Relaxed structures from a DFT study of Ag at the coincidence interface of Cu(111) with Al-terminated α-Al2O3(0001)

They can include metastable forms and reference structures, such as a clean host or a free molecule. Learned potentials proposed many of the starting structures, and made any amorphous part.

A periodic cell (AgAl32Cu94O48), relaxed in r2SCAN with the first 29 atoms held:
175
Lattice="8.8491 2.1896 0 -6.3208 6.5688 0 0 0 25.072" pbc="T T T"
O 0.329 1.472 20.946
O -5.209 5.547 20.946
O 1.09 8.306 20.946
O -2.054 2.278 20.986
O 4.766 2.576 20.965
O 2.378 3.343 20.965
O -0.176 3.919 20.971
O -2.837 4.761 20.971
O 4.236 5.027 20.965
O 1.584 5.838 20.986
O -0.777 6.645 20.971
O -3.319 7.209 20.986
Al 1.89 1.812 21.514
Al 6.335 2.918 21.514
Al -1.263 5.108 21.515
Al 3.155 6.215 21.514
Cu -2.489 2.88 23.58
Cu 0.013 2.957 23.582
Cu -3.765 5.079 23.582
Cu 1.279 5.161 23.58
Cu -2.58 7.284 23.58
Cu -0.038 7.289 23.582
Cu 2.517 2.939 23.73
Cu 5.046 2.898 23.73
Cu 3.817 5.109 23.73
Cu 1.235 0.764 23.788
Cu 7.571 2.875 23.788
Cu 2.574 7.307 23.788
Cu -1.263 5.108 23.91
Cu -1.236 2.219 0.64
Cu -3.762 6.548 0.64
Cu 1.249 6.571 0.644
Cu 0.012 0.003 0.724
Cu 1.262 2.211 0.682
Cu 3.79 2.186 0.656
Cu 6.327 2.169 0.683
Cu -2.545 4.345 0.681
Cu 0.062 4.376 0.676
Cu 2.546 4.399 0.655
Cu 5.085 4.372 0.653
Cu -1.266 6.617 0.679
Cu 3.831 6.579 0.679
Cu 0.024 1.47 2.733
Cu 2.547 1.456 2.707
Cu 5.073 1.473 2.736
Cu -1.235 3.66 2.71
Cu 1.302 3.655 2.73
Cu 3.818 3.653 2.708
Cu 6.354 3.652 2.706
Cu -5.028 5.84 2.731
Cu -2.501 5.838 2.711
Cu 0.018 5.844 2.713
Cu 5.076 5.832 2.73
Cu 2.55 5.851 2.706
Cu 1.282 8.03 2.735
Cu 1.297 0.735 4.784
Cu -2.489 2.926 4.77
Cu 0.029 2.931 4.772
Cu 2.565 2.927 4.773
Cu 5.09 2.93 4.78
Cu 7.617 2.93 4.788
Cu -3.758 5.119 4.772
Cu -1.231 5.12 4.78
Cu 1.298 5.124 4.772
Cu 3.827 5.115 4.772
Cu -2.502 7.303 4.776
Cu 0.033 7.304 4.782
Cu 2.558 7.305 4.787
Cu 1.301 2.201 6.821
Cu 3.821 2.2 6.835
Cu 6.363 2.199 6.84
Cu -2.493 4.399 6.819
Cu 0.04 4.39 6.823
Cu 2.587 4.407 6.821
Cu 5.114 4.383 6.831
Cu -6.283 6.575 6.842
Cu -1.221 6.585 6.835
Cu 3.835 6.582 6.827
Cu -1.224 2.202 6.855
Cu -3.755 6.582 6.852
Cu 1.305 6.577 6.862
Cu 1.369 3.697 8.819
Cu 0.057 1.442 8.882
Cu 2.553 1.47 8.926
Cu 5.071 1.489 8.87
Cu -1.263 3.69 8.87
Cu 3.866 3.67 8.869
Cu -5.023 5.843 8.897
Cu 0.048 5.815 8.899
Cu 5.11 5.822 8.856
Cu -2.458 5.878 8.893
Cu 2.593 5.877 8.94
Cu 1.32 8.046 8.913
Cu 6.395 3.643 8.95
Cu -3.719 5.04 10.805
Cu -0.032 7.342 10.807
Ag 0.144 3.02 10.923
Cu 2.654 2.963 10.911
Cu 1.331 0.672 11.04
Cu 5.119 2.911 10.982
Cu 3.883 5.133 10.967
Cu -2.514 2.917 11.065
Cu 7.654 2.878 11.095
Cu -1.25 5.2 11.065
Cu 1.379 5.218 11.072
Cu -2.5 7.331 11.082
Cu 2.592 7.347 11.105
Cu -3.78 6.057 12.841
Cu 0.823 6.838 12.85
Cu -0.979 2.355 12.907
Cu 3.804 3.654 12.862
Al 2.529 8.746 13.642
Al 1.247 4.344 13.657
Al 5.644 5.491 13.653
Al -1.88 7.667 13.651
O 3.364 2.269 14.347
O 0.742 2.841 14.324
O -4.249 4.492 14.314
O 2.802 4.699 14.348
O -0.323 7.987 14.314
O -1.059 1.131 14.415
O -1.647 3.602 14.369
O 5.194 3.969 14.361
O 0.198 5.539 14.35
O -2.383 6.161 14.356
O -4.783 6.906 14.366
O 2.045 7.251 14.38
Al 1.885 1.834 15.294
Al 6.3 2.899 15.312
Al -1.271 5.102 15.299
Al 3.164 6.195 15.3
Al -0.639 2.547 15.645
Al 3.785 3.645 15.636
Al -3.798 5.84 15.631
Al 0.629 6.924 15.633
O 2.874 0.805 16.548
O 4.935 2.571 16.548
O 2.282 3.186 16.546
O -0.288 4.084 16.55
O -2.647 4.766 16.547
O 4.142 5.179 16.545
O -0.876 6.465 16.547
O 3.552 7.56 16.549
O 0.519 1.484 16.556
O 7.289 1.885 16.56
O 6.705 4.271 16.56
O 1.784 5.856 16.55
Al 1.26 4.377 17.467
Al 5.686 5.471 17.466
Al -1.902 7.657 17.466
Al 2.523 8.753 17.459
Al 1.894 1.821 17.908
Al 6.317 2.916 17.914
Al -1.267 5.106 17.91
Al 3.159 6.2 17.909
O -0.978 1.036 18.762
O 3.447 2.128 18.768
O 0.851 3.016 18.762
O -1.779 3.609 18.769
O 5.276 4.109 18.77
O -4.135 4.318 18.761
O 2.647 4.702 18.768
O 0.287 5.412 18.769
O -2.307 6.299 18.768
O -4.934 6.891 18.76
O 2.115 7.39 18.761
O -0.515 7.984 18.763
Al -0.635 2.553 19.802
Al 3.792 3.648 19.812
Al -3.791 5.84 19.802
Al 0.633 6.929 19.802
Al 4.431 1.099 20.04
Al 1.266 4.369 20.04
Al 5.681 5.476 20.041
Al -6.32 6.568 20.025

A periodic cell (AgAl32Cu94O48), relaxed in r2SCAN with the first 29 atoms held:
175
Lattice="8.8491 2.1896 0 -6.3208 6.5688 0 0 0 25.072" pbc="T T T"
O 0.329 1.472 20.946
O -5.209 5.547 20.946
O 1.09 8.306 20.946
O -2.054 2.278 20.986
O 4.766 2.576 20.965
O 2.378 3.343 20.965
O -0.176 3.919 20.971
O -2.837 4.761 20.971
O 4.236 5.027 20.965
O 1.584 5.838 20.986
O -0.777 6.645 20.971
O -3.319 7.209 20.986
Al 1.89 1.812 21.514
Al 6.335 2.918 21.514
Al -1.263 5.108 21.515
Al 3.155 6.215 21.514
Cu -2.489 2.88 23.58
Cu 0.013 2.957 23.582
Cu -3.765 5.079 23.582
Cu 1.279 5.161 23.58
Cu -2.58 7.284 23.58
Cu -0.038 7.289 23.582
Cu 2.517 2.939 23.73
Cu 5.046 2.898 23.73
Cu 3.817 5.109 23.73
Cu 1.235 0.764 23.788
Cu 7.571 2.875 23.788
Cu 2.574 7.307 23.788
Cu -1.263 5.108 23.91
Cu -1.248 2.212 0.633
Cu 3.776 2.179 0.646
Cu 2.533 4.394 0.646
Cu 5.073 4.364 0.646
Cu -3.776 6.54 0.633
Cu 1.236 6.564 0.633
Cu 1.248 2.205 0.674
Cu 6.315 2.161 0.673
Cu -2.558 4.337 0.669
Cu 0.051 4.368 0.669
Cu -1.281 6.611 0.67
Cu 3.819 6.572 0.674
Cu 2.53 8.755 0.719
Cu 2.521 1.442 2.691
Cu 0.001 1.458 2.722
Cu 5.047 1.461 2.715
Cu -1.258 3.646 2.695
Cu 1.278 3.644 2.715
Cu 3.793 3.64 2.691
Cu 6.332 3.638 2.691
Cu -5.051 5.826 2.721
Cu -2.527 5.822 2.694
Cu -0.008 5.833 2.695
Cu 2.525 5.841 2.691
Cu 5.053 5.816 2.715
Cu 1.259 8.017 2.721
Cu -2.519 2.904 4.747
Cu 2.527 2.907 4.748
Cu 5.054 2.911 4.748
Cu 1.259 5.111 4.748
Cu 3.788 5.096 4.748
Cu -2.54 7.279 4.747
Cu 1.263 0.714 4.771
Cu -0.001 2.913 4.754
Cu 7.586 2.912 4.772
Cu -3.792 5.094 4.754
Cu -1.266 5.098 4.753
Cu -0.008 7.288 4.754
Cu 2.521 7.29 4.771
Cu -1.254 2.183 6.831
Cu 1.26 2.174 6.801
Cu 3.775 2.166 6.784
Cu 6.317 2.179 6.801
Cu -2.527 4.367 6.796
Cu -0.008 4.37 6.797
Cu 2.52 4.381 6.786
Cu 5.066 4.361 6.785
Cu -3.8 6.539 6.829
Cu -1.272 6.55 6.796
Cu 1.244 6.567 6.828
Cu 3.785 6.556 6.8
Cu 2.523 8.745 6.839
Cu 5.026 1.427 8.804
Cu 3.787 3.63 8.78
Cu 1.26 3.659 8.806
Cu 5.074 5.808 8.803
Cu 0.018 1.432 8.897
Cu 2.507 1.401 8.868
Cu 6.356 3.639 8.87
Cu -1.293 3.653 8.876
Cu -5.083 5.803 8.898
Cu -2.504 5.829 8.878
Cu -0.015 5.789 8.876
Cu 2.492 5.855 8.863
Cu 1.253 8.037 8.899
Cu 2.467 2.886 10.764
Cu 5.09 2.853 10.762
Cu 0.04 2.966 10.797
Cu -3.763 5.018 10.804
Cu 3.802 5.147 10.752
Cu -0.087 7.28 10.8
Cu 1.241 0.681 11.06
Cu -2.538 2.878 11.057
Cu 7.613 2.9 11.063
Cu -1.271 5.085 11.058
Cu 1.276 5.099 11.06
Cu -2.55 7.289 11.055
Cu 2.506 7.31 11.057
Ag 3.792 3.648 12.672
Cu -0.837 2.435 12.835
Cu -3.791 6.06 12.836
Cu 0.832 6.813 12.836
Al -6.319 6.566 13.646
Al -3.161 3.302 13.693
Al 1.249 4.364 13.694
Al -1.877 7.653 13.692
O 0.764 2.837 14.31
O -4.242 4.485 14.31
O -0.312 7.997 14.309
O -1.062 1.162 14.372
O 3.386 2.242 14.414
O -1.601 3.617 14.363
O 5.214 3.996 14.415
O 2.781 4.703 14.416
O 0.196 5.558 14.363
O -2.384 6.145 14.363
O -4.779 6.905 14.371
O 2.053 7.253 14.371
Al 1.893 1.83 15.31
Al 6.317 2.909 15.311
Al -1.263 5.107 15.314
Al 3.17 6.202 15.311
Al -0.632 2.55 15.636
Al 3.794 3.647 15.646
Al -3.793 5.839 15.636
Al 0.635 6.932 15.635
O 2.874 0.796 16.566
O 0.52 1.485 16.551
O 7.303 1.893 16.551
O 4.95 2.575 16.564
O 2.286 3.183 16.564
O -0.278 4.086 16.551
O 6.723 4.277 16.566
O -2.64 4.764 16.551
O 4.145 5.185 16.564
O 1.784 5.87 16.566
O -0.872 6.471 16.551
O 3.558 7.564 16.551
Al -3.157 3.28 17.471
Al 1.266 4.381 17.471
Al -6.32 6.567 17.461
Al -1.899 7.661 17.471
Al 1.898 1.825 17.914
Al 6.32 2.917 17.914
Al -1.263 5.108 17.916
Al 3.163 6.201 17.914
O -0.975 1.037 18.763
O 3.451 2.129 18.775
O 0.852 3.017 18.766
O -1.775 3.612 18.773
O 5.281 4.111 18.775
O -4.131 4.322 18.766
O 2.649 4.705 18.775
O 0.289 5.412 18.773
O -2.303 6.299 18.773
O -4.933 6.894 18.764
O 2.119 7.393 18.764
O -0.51 7.985 18.766
Al -0.634 2.553 19.802
Al 3.793 3.648 19.812
Al -3.79 5.841 19.802
Al 0.635 6.93 19.802
Al 4.433 1.099 20.041
Al 1.266 4.369 20.041
Al 5.681 5.477 20.042
Al -6.32 6.568 20.026

A periodic cell (Al32Cu95O48), relaxed in r2SCAN with the first 29 atoms held:
175
Lattice="8.8491 2.1896 0 -6.3208 6.5688 0 0 0 25.072" pbc="T T T"
O 0.329 1.472 20.946
O -5.209 5.547 20.946
O 1.09 8.306 20.946
O -2.054 2.278 20.986
O 4.766 2.576 20.965
O 2.378 3.343 20.965
O -0.176 3.919 20.971
O -2.837 4.761 20.971
O 4.236 5.027 20.965
O 1.584 5.838 20.986
O -0.777 6.645 20.971
O -3.319 7.209 20.986
Al 1.89 1.812 21.514
Al 6.335 2.918 21.514
Al -1.263 5.108 21.515
Al 3.155 6.215 21.514
Cu -2.489 2.88 23.58
Cu 0.013 2.957 23.582
Cu -3.765 5.079 23.582
Cu 1.279 5.161 23.58
Cu -2.58 7.284 23.58
Cu -0.038 7.289 23.582
Cu 2.517 2.939 23.73
Cu 5.046 2.898 23.73
Cu 3.817 5.109 23.73
Cu 1.235 0.764 23.788
Cu 7.571 2.875 23.788
Cu 2.574 7.307 23.788
Cu -1.263 5.108 23.91
Cu -1.249 2.212 0.647
Cu -3.775 6.542 0.647
Cu 1.237 6.565 0.648
Cu 1.249 2.205 0.688
Cu 3.778 2.181 0.66
Cu 6.316 2.163 0.687
Cu -2.557 4.34 0.685
Cu 0.048 4.369 0.685
Cu 2.533 4.393 0.661
Cu 5.072 4.365 0.661
Cu -6.319 6.566 0.73
Cu -1.279 6.61 0.685
Cu 3.818 6.572 0.688
Cu 2.523 1.445 2.717
Cu 0 1.458 2.745
Cu 5.049 1.462 2.743
Cu -1.26 3.647 2.723
Cu 1.277 3.644 2.743
Cu 3.793 3.642 2.721
Cu 6.33 3.639 2.718
Cu -5.051 5.828 2.744
Cu -2.525 5.825 2.723
Cu -0.006 5.832 2.723
Cu 2.526 5.84 2.718
Cu 5.052 5.82 2.743
Cu 1.259 8.018 2.744
Cu 1.263 0.719 4.804
Cu -2.526 2.906 4.789
Cu -0.005 2.912 4.791
Cu 2.528 2.91 4.793
Cu 5.053 2.912 4.793
Cu 7.583 2.912 4.804
Cu -3.793 5.101 4.792
Cu -1.267 5.1 4.795
Cu 1.262 5.107 4.79
Cu 3.788 5.098 4.793
Cu -2.537 7.286 4.789
Cu -0.003 7.287 4.791
Cu 2.523 7.29 4.804
Cu -2.536 4.371 6.846
Cu -0.006 4.365 6.846
Cu -1.267 6.559 6.846
Cu -1.27 2.179 6.878
Cu 1.255 2.179 6.851
Cu 3.772 2.177 6.853
Cu 6.316 2.176 6.851
Cu 2.529 4.382 6.854
Cu 5.06 4.357 6.854
Cu -3.799 6.559 6.878
Cu 1.258 6.559 6.877
Cu 3.789 6.561 6.85
Cu 2.523 8.748 6.87
Cu 0.001 1.434 8.93
Cu 5.017 1.455 8.879
Cu -1.299 3.65 8.914
Cu 3.786 3.633 8.902
Cu 1.285 3.658 8.88
Cu -5.076 5.821 8.931
Cu -2.507 5.84 8.916
Cu -0.007 5.79 8.914
Cu 5.056 5.79 8.879
Cu 1.262 8.026 8.932
Cu 2.497 1.441 8.961
Cu 6.33 3.615 8.961
Cu 2.53 5.848 8.957
Cu 0.059 2.97 10.826
Cu -3.773 5.002 10.833
Cu -0.098 7.301 10.829
Cu 2.503 2.931 10.977
Cu 5.035 2.869 10.975
Cu 3.82 5.096 10.969
Cu 1.234 0.695 11.093
Cu -2.524 2.877 11.079
Cu 7.607 2.891 11.096
Cu -1.272 5.089 11.079
Cu 1.273 5.116 11.08
Cu -2.561 7.283 11.077
Cu 2.52 7.312 11.09
Cu -0.829 2.436 12.847
Cu -3.794 6.055 12.849
Cu 0.828 6.82 12.848
Cu 3.791 3.645 12.864
Al 1.26 4.352 13.642
Al 5.671 5.487 13.641
Al -1.872 7.668 13.64
Al 2.53 8.756 13.635
O 3.372 2.267 14.346
O 0.757 2.844 14.306
O 5.198 3.972 14.346
O -4.232 4.487 14.306
O 2.809 4.701 14.347
O -0.315 7.987 14.306
O -1.061 1.158 14.371
O -1.624 3.613 14.351
O 0.211 5.541 14.352
O -2.377 6.166 14.351
O -4.783 6.906 14.371
O 2.055 7.255 14.37
Al 1.893 1.835 15.292
Al 6.312 2.906 15.292
Al -1.263 5.107 15.293
Al 3.175 6.199 15.292
Al -0.636 2.551 15.628
Al 3.793 3.647 15.632
Al -3.79 5.842 15.628
Al 0.636 6.928 15.628
O 2.879 0.807 16.547
O 0.521 1.488 16.545
O 7.3 1.893 16.545
O 4.944 2.573 16.541
O 2.287 3.188 16.54
O -0.282 4.085 16.543
O 6.711 4.276 16.546
O -2.64 4.768 16.543
O 4.149 5.181 16.541
O 1.791 5.86 16.546
O -0.869 6.468 16.543
O 3.56 7.561 16.545
Al -3.157 3.283 17.462
Al 1.264 4.379 17.462
Al -6.32 6.567 17.453
Al -1.896 7.66 17.462
Al 1.897 1.824 17.904
Al 6.321 2.918 17.904
Al -1.263 5.108 17.906
Al 3.162 6.202 17.905
O -0.975 1.038 18.757
O 3.451 2.13 18.766
O 0.854 3.017 18.759
O -1.776 3.611 18.766
O 5.28 4.11 18.766
O -4.132 4.32 18.759
O 2.65 4.704 18.766
O 0.29 5.413 18.766
O -2.304 6.3 18.767
O -4.932 6.893 18.757
O 2.118 7.392 18.757
O -0.511 7.986 18.759
Al -0.634 2.554 19.8
Al 3.793 3.648 19.809
Al -3.79 5.84 19.8
Al 0.635 6.93 19.8
Al 4.432 1.1 20.038
Al 1.266 4.37 20.038
Al 5.681 5.476 20.039
Al -6.32 6.568 20.023

A slab (AgAl32Cu94O48), relaxed in r2SCAN with the first 29 atoms held:
175
Lattice="8.8491 2.1896 0 -6.3208 6.5688 0 0 0 36.88" pbc="T T F"
O 0.33 1.472 13.375
O -2.054 2.278 13.415
O 4.767 2.576 13.393
O 2.378 3.343 13.393
O -0.175 3.919 13.4
O -2.837 4.761 13.4
O 4.237 5.027 13.393
O -5.208 5.547 13.375
O 1.584 5.838 13.415
O -0.777 6.645 13.4
O -3.318 7.209 13.415
O 1.09 8.306 13.375
Al 1.89 1.812 13.943
Al 6.336 2.918 13.943
Al -1.263 5.108 13.944
Al 3.155 6.215 13.943
Cu -2.489 2.88 16.008
Cu 0.013 2.957 16.011
Cu -3.764 5.079 16.011
Cu 1.28 5.161 16.008
Cu -2.579 7.284 16.008
Cu -0.038 7.289 16.011
Cu 1.235 0.764 16.216
Cu 2.517 2.939 16.158
Cu 5.047 2.898 16.158
Cu 7.571 2.875 16.216
Cu 3.818 5.109 16.158
Cu 2.575 7.307 16.216
Cu -1.263 5.108 16.338
Al -3.159 3.283 6.5
Al 1.266 4.379 6.5
Al -6.319 6.568 6.5
Al -1.895 7.663 6.5
O -1.109 1.205 6.766
O 3.316 2.299 6.766
O 0.777 2.815 6.767
O -1.56 3.643 6.768
O 5.201 3.91 6.766
O -4.268 4.488 6.767
O 2.864 4.737 6.766
O 0.155 5.583 6.768
O -2.383 6.099 6.768
O -4.721 6.927 6.766
O 2.041 7.194 6.766
O -0.297 8.021 6.767
Al 1.898 1.824 7.718
Al 6.322 2.919 7.718
Al -1.263 5.108 7.72
Al 3.162 6.203 7.718
Al -0.631 2.554 7.954
Al 3.794 3.649 7.954
Al -3.791 5.838 7.954
Al 0.633 6.933 7.954
O 2.886 0.793 8.974
O 0.512 1.485 8.972
O 7.309 1.888 8.972
O 4.935 2.58 8.975
O 2.298 3.195 8.975
O -0.276 4.077 8.976
O 6.721 4.29 8.974
O -2.649 4.77 8.976
O 4.149 5.171 8.975
O 1.775 5.863 8.974
O -0.863 6.478 8.976
O 3.562 7.573 8.972
Al -3.159 3.284 9.879
Al 1.265 4.378 9.879
Al -6.319 6.568 9.873
Al -1.894 7.663 9.879
Al 1.899 1.825 10.303
Al 6.32 2.919 10.303
Al -1.263 5.108 10.306
Al 3.163 6.201 10.303
O -0.982 1.035 11.194
O 3.445 2.126 11.204
O 0.86 3.013 11.196
O -1.775 3.619 11.205
O 5.287 4.108 11.203
O -4.139 4.317 11.196
O 2.65 4.712 11.203
O 0.284 5.409 11.205
O -2.297 6.297 11.204
O -4.931 6.902 11.194
O 2.124 7.388 11.194
O -0.51 7.995 11.196
Al -0.633 2.554 12.204
Al 3.794 3.649 12.213
Al -3.79 5.84 12.204
Al 0.634 6.931 12.204
Al -6.319 6.568 12.437
Al 4.433 1.099 12.451
Al 1.267 4.37 12.451
Al 5.682 5.476 12.451
Cu -1.25 2.211 18.143
Cu -3.775 6.537 18.142
Cu 1.236 6.561 18.143
Cu 1.248 2.202 18.185
Cu 3.778 2.178 18.158
Cu 6.316 2.16 18.185
Cu -2.558 4.336 18.184
Cu 0.048 4.367 18.186
Cu 2.532 4.391 18.16
Cu 5.071 4.362 18.158
Cu -1.28 6.607 18.187
Cu 3.816 6.569 18.185
Cu 2.529 8.754 18.234
Cu 2.523 1.439 20.214
Cu -0.003 1.456 20.246
Cu 5.049 1.456 20.241
Cu -1.261 3.641 20.224
Cu 1.276 3.637 20.243
Cu 3.792 3.636 20.22
Cu 6.33 3.636 20.214
Cu -5.051 5.822 20.244
Cu -2.528 5.819 20.224
Cu -0.007 5.828 20.229
Cu 2.521 5.834 20.217
Cu 5.049 5.813 20.241
Cu 1.258 8.01 20.245
Cu 1.26 0.714 22.296
Cu -2.53 2.901 22.29
Cu -0.005 2.911 22.299
Cu 2.529 2.901 22.292
Cu 5.056 2.907 22.29
Cu 7.579 2.904 22.301
Cu -3.795 5.086 22.296
Cu -1.27 5.091 22.303
Cu 1.258 5.095 22.296
Cu 3.78 5.091 22.293
Cu -2.535 7.278 22.287
Cu -0.009 7.281 22.3
Cu 2.523 7.28 22.305
Cu 3.789 2.169 24.347
Cu 5.046 4.361 24.348
Cu -1.269 2.174 24.362
Cu 1.256 2.174 24.353
Cu 6.313 2.169 24.362
Cu -2.537 4.354 24.365
Cu -0.009 4.362 24.376
Cu 2.517 4.359 24.365
Cu -3.801 6.543 24.353
Cu -1.275 6.546 24.362
Cu 1.253 6.549 24.37
Cu 3.784 6.546 24.365
Cu 2.521 8.742 24.363
Cu -0.004 1.437 26.425
Cu 2.52 1.428 26.397
Cu 5.047 1.425 26.41
Cu -1.274 3.619 26.436
Cu 1.248 3.616 26.432
Cu 3.784 3.618 26.415
Cu 6.309 3.628 26.407
Cu -5.069 5.811 26.421
Cu -2.541 5.808 26.418
Cu -0.013 5.816 26.439
Cu 2.515 5.81 26.427
Cu 5.044 5.809 26.425
Cu 1.26 8.004 26.427
Cu 5.061 2.839 28.43
Cu 1.231 0.685 28.474
Cu -2.516 2.914 28.477
Cu -0.02 2.877 28.519
Cu 2.477 2.893 28.456
Cu 7.599 2.869 28.476
Cu -3.801 5.128 28.48
Cu -1.267 5.081 28.487
Cu 1.241 5.076 28.485
Cu 3.75 5.09 28.469
Cu -2.514 7.247 28.465
Cu 0.012 7.261 28.491
Cu 2.524 7.262 28.494
Cu 2.553 1.436 30.333
Cu 6.26 3.595 30.35
Cu 3.812 3.511 30.383
Ag 4.983 5.867 30.618

A slab (AgAl32Cu94O48), relaxed in r2SCAN with the first 29 atoms held:
175
Lattice="8.8491 2.1896 0 -6.3208 6.5688 0 0 0 36.88" pbc="T T F"
O 0.33 1.472 13.375
O -2.054 2.278 13.415
O 4.767 2.576 13.393
O 2.378 3.343 13.393
O -0.175 3.919 13.4
O -2.837 4.761 13.4
O 4.237 5.027 13.393
O -5.208 5.547 13.375
O 1.584 5.838 13.415
O -0.777 6.645 13.4
O -3.318 7.209 13.415
O 1.09 8.306 13.375
Al 1.89 1.812 13.943
Al 6.336 2.918 13.943
Al -1.263 5.108 13.944
Al 3.155 6.215 13.943
Cu -2.489 2.88 16.008
Cu 0.013 2.957 16.011
Cu -3.764 5.079 16.011
Cu 1.28 5.161 16.008
Cu -2.579 7.284 16.008
Cu -0.038 7.289 16.011
Cu 1.235 0.764 16.216
Cu 2.517 2.939 16.158
Cu 5.047 2.898 16.158
Cu 7.571 2.875 16.216
Cu 3.818 5.109 16.158
Cu 2.575 7.307 16.216
Cu -1.263 5.108 16.338
Al -3.159 3.283 6.5
Al 1.266 4.379 6.5
Al -6.319 6.568 6.5
Al -1.895 7.663 6.5
O -1.109 1.205 6.766
O 3.316 2.299 6.766
O 0.777 2.815 6.766
O -1.56 3.643 6.767
O 5.201 3.909 6.766
O -4.268 4.489 6.766
O 2.864 4.737 6.766
O 0.155 5.583 6.767
O -2.383 6.099 6.767
O -4.721 6.927 6.766
O 2.041 7.194 6.766
O -0.297 8.021 6.766
Al 1.898 1.824 7.718
Al 6.322 2.919 7.718
Al -1.263 5.108 7.72
Al 3.162 6.203 7.718
Al -0.631 2.554 7.954
Al 3.794 3.649 7.954
Al -3.791 5.838 7.954
Al 0.633 6.933 7.954
O 2.886 0.793 8.974
O 0.511 1.485 8.972
O 7.309 1.888 8.972
O 4.935 2.58 8.975
O 2.298 3.195 8.975
O -0.276 4.077 8.976
O 6.721 4.29 8.974
O -2.649 4.77 8.976
O 4.149 5.171 8.975
O 1.775 5.863 8.974
O -0.863 6.478 8.976
O 3.561 7.573 8.972
Al -3.159 3.284 9.879
Al 1.265 4.378 9.879
Al -6.319 6.568 9.873
Al -1.894 7.663 9.879
Al 1.899 1.825 10.303
Al 6.32 2.919 10.303
Al -1.263 5.108 10.305
Al 3.162 6.201 10.303
O -0.982 1.035 11.194
O 3.445 2.126 11.203
O 0.86 3.013 11.196
O -1.775 3.619 11.204
O 5.287 4.108 11.203
O -4.139 4.317 11.196
O 2.65 4.712 11.203
O 0.284 5.409 11.204
O -2.297 6.297 11.204
O -4.931 6.902 11.194
O 2.124 7.388 11.194
O -0.51 7.995 11.196
Al -0.633 2.554 12.204
Al 3.794 3.649 12.213
Al -3.79 5.84 12.204
Al 0.635 6.931 12.204
Al -6.319 6.568 12.437
Al 4.432 1.099 12.451
Al 1.267 4.37 12.451
Al 5.683 5.476 12.451
Cu -1.25 2.212 18.143
Cu -3.775 6.538 18.142
Cu 1.235 6.562 18.143
Cu 1.247 2.202 18.185
Cu 3.777 2.178 18.158
Cu 6.316 2.162 18.185
Cu -2.558 4.337 18.184
Cu 0.047 4.367 18.185
Cu 2.532 4.391 18.159
Cu 5.07 4.362 18.159
Cu -1.28 6.607 18.187
Cu 3.816 6.57 18.186
Cu 2.529 8.754 18.234
Cu 2.522 1.438 20.212
Cu -0.004 1.456 20.245
Cu 5.047 1.458 20.243
Cu -1.263 3.642 20.225
Cu 1.275 3.639 20.242
Cu 3.791 3.637 20.222
Cu 6.329 3.638 20.215
Cu -5.051 5.824 20.245
Cu -2.529 5.821 20.225
Cu -0.008 5.828 20.227
Cu 2.52 5.835 20.214
Cu 5.049 5.815 20.242
Cu 1.256 8.011 20.245
Cu 1.259 0.715 22.3
Cu -2.532 2.903 22.293
Cu -0.006 2.911 22.295
Cu 2.526 2.899 22.291
Cu 5.053 2.911 22.292
Cu 7.578 2.906 22.3
Cu -3.794 5.09 22.297
Cu -1.272 5.093 22.304
Cu 1.256 5.099 22.293
Cu 3.78 5.094 22.291
Cu -2.538 7.28 22.291
Cu -0.012 7.281 22.296
Cu 2.521 7.282 22.301
Cu -1.268 2.175 24.361
Cu 1.251 2.175 24.357
Cu 3.787 2.173 24.352
Cu 6.309 2.168 24.356
Cu -2.54 4.358 24.371
Cu -0.009 4.364 24.367
Cu 2.515 4.358 24.354
Cu 5.042 4.367 24.355
Cu -3.804 6.545 24.362
Cu -1.279 6.55 24.367
Cu 1.25 6.555 24.365
Cu 3.785 6.551 24.36
Cu 2.517 8.741 24.363
Cu -0.011 1.435 26.432
Cu 2.518 1.435 26.398
Cu 5.046 1.43 26.425
Cu -1.272 3.622 26.429
Cu 1.245 3.62 26.427
Cu 3.778 3.625 26.419
Cu 6.308 3.626 26.396
Cu -5.072 5.812 26.427
Cu -2.548 5.81 26.43
Cu -0.013 5.821 26.426
Cu 2.517 5.81 26.406
Cu 5.039 5.817 26.437
Cu 1.25 8.009 26.431
Cu 5.061 2.851 28.44
Cu 1.233 0.69 28.48
Cu -2.528 2.925 28.466
Cu -0.033 2.878 28.518
Cu 2.475 2.898 28.452
Cu 7.585 2.885 28.491
Cu -3.806 5.105 28.513
Cu -1.276 5.082 28.469
Cu 1.221 5.074 28.456
Cu 3.804 5.101 28.482
Cu -2.523 7.247 28.473
Cu 0.009 7.259 28.513
Cu 2.517 7.287 28.471
Cu 2.547 1.464 30.339
Cu 6.224 3.661 30.335
Cu 3.801 3.54 30.384
Ag 2.465 5.78 30.584
